Relaxed structures: Fm-3m Al(100) on Pnma Nd2S3(100)

8 cells of Al(100) on 1 of Nd2S3(100), with [001] along [010]; the film is strained by +1.7% and −1.8% in the plane and +0.3% along its normal. The learned potential PET-MAD placed the film on the substrate, for up to three pairs of terminations. DFT then relaxed up to 6 Å on each side of the interface, with the rest of the substrate held and the rest of the film rigid, and the same atoms of each slab alone.

The interface (48 Al, 24 Nd and 36 S atoms), relaxed in r2SCAN+rVV10:
108
Lattice="4.0437 0 0 0 15.6202 0 0 0 48" pbc="T T F"
S 1.01 9.931 6.909
S 3.029 14.542 7.421
S 1.015 3.227 7.771
Nd 1.007 12.523 7.923
Nd 3.033 8.676 8.425
Nd 1.01 0.671 8.732
S 1.01 6.68 9.057
Nd 3.034 4.405 9.298
S 3.034 11.309 9.545
S 3.031 1.632 10.49
S 1.013 13.93 10.626
S 3.032 8.778 11.437
S 1.012 4.423 11.631
Nd 1.011 10.986 11.679
Nd 3.033 14.932 12.345
Nd 1.011 7.121 12.619
Nd 3.033 3.189 13.299
S 3.033 12.198 13.288
S 1.011 1.05 13.433
S 3.033 6.103 14.31
S 1.011 9.517 14.448
S 3.033 14.57 15.325
S 1.011 3.422 15.47
Nd 1.011 12.431 15.459
Nd 3.033 8.499 16.139
Nd 1.011 0.689 16.358
Nd 3.033 4.621 17.038
S 3.033 11.232 17.027
S 1.011 6.76 17.172
S 3.033 1.707 18.049
S 1.011 13.913 18.187
S 3.033 8.86 19.064
S 1.011 4.388 19.209
Nd 1.011 10.999 19.198
Nd 3.033 14.931 19.878
Nd 1.011 7.121 20.097
Nd 3.033 3.189 20.777
S 3.033 12.198 20.766
S 1.011 1.05 20.911
S 3.033 6.103 21.788
S 1.011 9.517 21.926
S 3.033 14.57 22.803
S 1.011 3.422 22.948
Nd 1.011 12.431 22.937
Nd 3.033 8.499 23.617
Nd 1.026 0.686 23.821
Nd 3.042 4.621 24.502
S 3.014 11.217 24.55
S 1.008 6.803 24.646
S 3.066 1.636 25.558
S 1.043 13.914 25.736
S 1.051 4.371 26.635
Nd 0.966 11.147 26.705
S 3.002 8.979 26.886
Nd 0.99 7.103 27.448
Nd 3.097 14.868 27.442
Nd 3.09 3.112 28.14
S 1.118 1.036 28.49
S 2.907 12.218 28.456
S 2.998 5.91 29.092
Al 1.903 12.82 30.698
Al 1.955 1.047 30.791
Al 1.862 8.919 30.837
Al 3.935 10.818 30.814
Al 1.895 4.816 31.001
Al 3.945 7.008 30.994
Al 3.92 14.72 30.959
Al 3.942 2.965 31.147
Al 1.942 6.947 32.936
Al 1.927 10.857 32.861
Al 3.926 12.768 32.873
Al 1.895 14.712 32.945
Al 3.925 1.008 32.991
Al 3.923 4.982 32.998
Al 3.952 8.933 32.979
Al 1.903 2.958 33.093
Al 1.922 1.027 35.008
Al 1.931 4.978 35.008
Al 3.944 6.949 34.985
Al 1.928 8.908 35.004
Al 3.959 10.84 34.98
Al 1.938 12.784 34.966
Al 3.954 14.702 35.029
Al 3.949 3.009 35.066
Al 3.943 1.064 37.039
Al 1.921 3.017 37.039
Al 3.943 4.969 37.039
Al 1.921 6.922 37.039
Al 3.943 8.874 37.039
Al 1.921 10.827 37.039
Al 3.943 12.779 37.039
Al 1.921 14.732 37.039
Al 1.921 1.064 39.054
Al 3.942 3.016 39.054
Al 1.921 4.969 39.054
Al 3.942 6.922 39.054
Al 1.921 8.874 39.054
Al 3.942 10.827 39.054
Al 1.921 12.779 39.054
Al 3.942 14.732 39.054
Al 3.945 1.063 41.087
Al 1.923 3.015 41.087
Al 3.945 4.968 41.087
Al 1.923 6.92 41.087
Al 3.945 8.873 41.087
Al 1.923 10.825 41.087
Al 3.945 12.778 41.087
Al 1.923 14.73 41.087

The slab of Pnma Nd2S3(100) alone (24 Nd and 36 S atoms), relaxed in r2SCAN+rVV10:
60
Lattice="4.0437 0 0 0 15.6202 0 0 0 35.84" pbc="T T F"
S 1.01 9.931 6.715
S 3.029 14.542 7.226
S 1.015 3.227 7.576
Nd 1.007 12.523 7.728
Nd 3.033 8.676 8.23
Nd 1.01 0.671 8.537
S 1.01 6.68 8.862
Nd 3.034 4.405 9.103
S 3.034 11.309 9.35
S 3.031 1.632 10.295
S 1.013 13.93 10.431
S 3.032 8.778 11.242
S 1.012 4.423 11.437
Nd 1.011 10.986 11.484
Nd 3.033 14.932 12.15
Nd 1.011 7.121 12.424
Nd 3.033 3.189 13.105
S 3.033 12.198 13.094
S 1.011 1.05 13.238
S 3.033 6.103 14.116
S 1.011 9.517 14.253
S 3.033 14.57 15.131
S 1.011 3.422 15.275
Nd 1.011 12.431 15.264
Nd 3.033 8.499 15.944
Nd 1.011 0.689 16.163
Nd 3.033 4.621 16.844
S 3.033 11.232 16.833
S 1.011 6.76 16.977
S 3.033 1.707 17.855
S 1.011 13.913 17.992
S 3.033 8.86 18.87
S 1.011 4.388 19.014
Nd 1.011 10.999 19.003
Nd 3.033 14.931 19.683
Nd 1.011 7.121 19.902
Nd 3.033 3.189 20.583
S 3.033 12.198 20.572
S 1.011 1.05 20.716
S 3.033 6.103 21.594
S 1.011 9.517 21.731
S 3.033 14.57 22.609
Nd 1.011 12.431 22.742
S 1.011 3.422 22.753
Nd 3.033 8.499 23.422
Nd 1.011 0.683 23.622
Nd 3.033 4.639 24.284
S 3.033 11.197 24.343
S 1.011 6.821 24.51
S 3.033 1.68 25.289
S 1.011 13.986 25.448
S 1.011 4.277 26.347
Nd 1.012 11.209 26.628
S 3.033 8.925 26.821
Nd 3.033 14.938 27.159
Nd 1.011 6.894 27.436
Nd 3.033 3.064 27.898
S 3.033 12.39 28.118
S 1.011 1.071 28.412
S 3.033 5.659 28.903

The strained slab of Fm-3m Al(100) alone (48 Al atoms), relaxed in r2SCAN+rVV10:
48
Lattice="4.0437 0 0 0 15.6202 0 0 0 24" pbc="T T F"
Al 1.943 1.073 6.942
Al 3.965 3.025 6.942
Al 1.943 4.978 6.942
Al 3.965 6.93 6.942
Al 1.943 8.883 6.942
Al 3.965 10.835 6.942
Al 1.943 12.788 6.942
Al 3.965 14.74 6.942
Al 3.963 1.073 8.974
Al 1.941 3.025 8.974
Al 3.963 4.978 8.974
Al 1.941 6.93 8.974
Al 3.963 8.883 8.974
Al 1.941 10.835 8.974
Al 3.963 12.788 8.974
Al 1.941 14.74 8.974
Al 1.94 1.073 10.988
Al 3.962 3.025 10.988
Al 1.94 4.978 10.988
Al 3.962 6.93 10.988
Al 1.94 8.883 10.988
Al 3.962 10.835 10.988
Al 1.94 12.788 10.988
Al 3.962 14.74 10.988
Al 3.962 1.073 13.011
Al 1.94 3.025 13.011
Al 3.962 4.978 13.011
Al 1.94 6.93 13.011
Al 3.962 8.883 13.011
Al 1.94 10.835 13.011
Al 3.962 12.788 13.011
Al 1.94 14.74 13.011
Al 1.94 1.073 15.025
Al 3.962 3.025 15.025
Al 1.94 4.978 15.025
Al 3.962 6.93 15.025
Al 1.94 8.883 15.025
Al 3.962 10.835 15.025
Al 1.94 12.788 15.025
Al 3.962 14.74 15.025
Al 3.964 1.071 17.058
Al 1.942 3.024 17.058
Al 3.964 4.976 17.058
Al 1.942 6.929 17.058
Al 3.964 8.881 17.058
Al 1.942 10.834 17.058
Al 3.964 12.786 17.058
Al 1.942 14.739 17.058
